Relaxed structures: In0.25Ga0.75N/Al0.5Ga0.5N on ZnO(0001)

Each layer is strained to the substrate's lattice, and an alloy is one quasirandom cell.

A superlattice of the two layers (Al14Ga28In6N48), relaxed in r2SCAN:
96
Lattice="6.456 0 0 -3.228 5.5911 0 0 0 31.1242" pbc="T T T"
N 1.732 0.889 0.583
N 0.007 3.849 0.614
N 4.748 0.894 0.663
N 3.239 3.724 0.662
In 0.027 1.866 1.31
Ga 3.226 1.861 1.337
Ga -1.606 4.685 1.282
Ga 1.625 4.672 1.299
N -1.689 4.732 3.238
N 3.224 1.863 3.344
N 1.702 4.716 3.268
N 0.02 1.778 3.418
Ga 3.249 3.756 3.922
Ga 1.608 0.915 4.013
Ga 4.861 0.933 3.973
In -0.009 3.761 4.055
N 4.941 0.981 5.92
N 3.341 3.794 5.874
N 1.529 0.869 6.002
N -0.086 3.678 6.186
Ga -0.004 1.837 6.72
In 3.236 1.879 6.702
Ga -1.637 4.661 6.728
In 1.662 4.668 6.764
N -0.013 1.845 8.747
N -1.645 4.651 8.727
N 3.222 1.872 8.848
N 1.62 4.651 8.897
Ga 1.611 0.914 9.391
Ga 4.824 0.93 9.438
Ga -0.028 3.727 9.39
Ga 3.234 3.722 9.471
N 1.703 0.873 11.338
N 4.738 0.886 11.375
N 3.225 3.715 11.435
N -0.02 3.829 11.363
Ga -1.629 4.672 12.036
Ga 1.607 4.668 12.021
In 0.001 1.848 12.071
Ga 3.215 1.845 12.059
N -1.716 4.724 13.993
N 1.701 4.717 13.994
N 3.216 1.855 14.062
N -0.003 1.756 14.185
Ga 4.826 0.919 14.737
Ga 3.224 3.735 14.683
Ga 1.615 0.915 14.754
In -0.01 3.761 14.752
N 1.616 0.914 16.74
N 4.828 0.959 16.719
N 3.264 3.704 16.68
N -0.046 3.706 16.88
Al -0.004 1.841 17.319
Al 3.219 1.861 17.288
Al -1.634 4.658 17.342
Ga 1.629 4.656 17.331
N 0.03 1.862 19.214
N 3.185 1.885 19.186
N -1.637 4.66 19.237
N 1.623 4.618 19.273
Al 1.613 0.929 19.798
Ga 4.83 0.935 19.812
Al -0.011 3.718 19.773
Al 3.228 3.715 19.815
N 1.655 0.95 21.695
N -0.004 3.724 21.671
N 3.229 3.676 21.704
N 4.8 0.95 21.76
Ga 0.007 1.864 22.309
Al 3.219 1.865 22.328
Ga 1.613 4.646 22.319
Ga -1.616 4.656 22.309
N 3.223 1.905 24.228
N 0.006 1.864 24.257
N -1.647 4.642 24.268
N 1.649 4.637 24.284
Ga 1.62 0.933 24.87
Ga 4.839 0.939 24.86
Ga -0.003 3.727 24.869
Al 3.234 3.721 24.852
N 3.274 3.708 26.748
N 1.618 0.934 26.838
N 4.847 0.979 26.822
N -0.034 3.709 26.824
Al 0.007 1.869 27.394
Al 3.231 1.88 27.365
Al -1.619 4.657 27.374
Ga 1.631 4.654 27.367
N 3.199 1.905 29.249
N 0.041 1.892 29.295
N 1.631 4.62 29.312
N -1.619 4.659 29.273
Al 1.643 0.931 29.831
Ga 4.824 0.937 29.854
Al 3.24 3.727 29.876
Al 0.001 3.754 29.852

A superlattice of the two layers (Al12Ga29In7N48), relaxed in r2SCAN:
96
Lattice="6.456 0 0 -3.228 5.5911 0 0 0 31.1242" pbc="T T T"
N 0.021 1.769 0.633
N -1.689 4.727 0.628
N 3.223 1.864 0.667
N 1.705 4.712 0.661
Ga 1.6 0.926 1.327
Ga 4.869 0.946 1.283
Ga 3.252 3.746 1.282
In -0.008 3.725 1.372
N 4.959 1.003 3.223
N 3.346 3.794 3.214
N 1.524 0.883 3.311
N -0.08 3.682 3.499
Ga 0.002 1.848 4.047
In 3.241 1.876 4.008
Ga -1.631 4.671 4.034
In 1.664 4.685 4.058
N -1.636 4.663 6.022
N -0.004 1.854 6.055
N 3.234 1.88 6.145
N 1.632 4.663 6.187
Ga 1.625 0.923 6.683
Ga 4.832 0.938 6.735
Ga -0.016 3.743 6.673
Ga 3.243 3.731 6.76
N 1.715 0.882 8.619
N -0.009 3.844 8.632
N 4.745 0.894 8.665
N 3.234 3.723 8.72
In 0.013 1.866 9.328
Ga 3.222 1.852 9.346
Ga -1.613 4.681 9.306
Ga 1.611 4.674 9.304
N -1.693 4.728 11.248
N 3.219 1.857 11.347
N 1.694 4.714 11.271
N 0.014 1.774 11.428
Ga 3.242 3.751 11.918
Ga 1.604 0.91 12.013
Ga 4.854 0.929 11.974
In -0.016 3.757 12.057
N 4.938 0.978 13.914
N 3.343 3.788 13.865
N 1.526 0.86 13.989
N -0.092 3.675 14.181
Ga -0.002 1.831 14.704
In 3.23 1.872 14.688
Ga -1.641 4.659 14.728
In 1.66 4.663 14.742
N 0.025 1.856 16.707
N -1.643 4.652 16.735
N 3.182 1.88 16.834
N 1.617 4.608 16.873
Al 1.598 0.917 17.331
Al -0.023 3.708 17.303
Ga 4.839 0.931 17.371
Al 3.229 3.717 17.379
N 1.637 0.937 19.226
N -0.02 3.711 19.198
N 4.8 0.944 19.309
N 3.229 3.677 19.255
Ga -0.001 1.857 19.848
Al 3.21 1.858 19.849
Ga -1.621 4.65 19.848
Ga 1.603 4.636 19.844
N 3.214 1.898 21.746
N 0 1.859 21.786
N -1.653 4.636 21.795
N 1.64 4.628 21.803
Ga 1.615 0.927 22.388
Ga 4.828 0.93 22.371
Ga -0.01 3.723 22.39
Al 3.226 3.714 22.37
N 1.613 0.927 24.344
N 4.839 0.972 24.324
N -0.041 3.705 24.335
N 3.267 3.703 24.263
Al 0.001 1.862 24.885
Al 3.225 1.87 24.869
Al -1.623 4.654 24.884
Ga 1.621 4.652 24.875
N 3.193 1.893 26.745
N 0.037 1.885 26.768
N 1.621 4.62 26.817
N -1.618 4.659 26.78
Al 1.624 0.939 27.328
Al -0.003 3.727 27.345
Ga 4.835 0.945 27.35
Al 3.235 3.719 27.354
N 1.667 0.962 29.214
N 0.005 3.732 29.232
N 3.236 3.679 29.24
N 4.804 0.964 29.29
Ga 0.02 1.855 29.831
Ga -1.618 4.678 29.824
Ga 1.632 4.665 29.845
Al 3.223 1.868 29.871
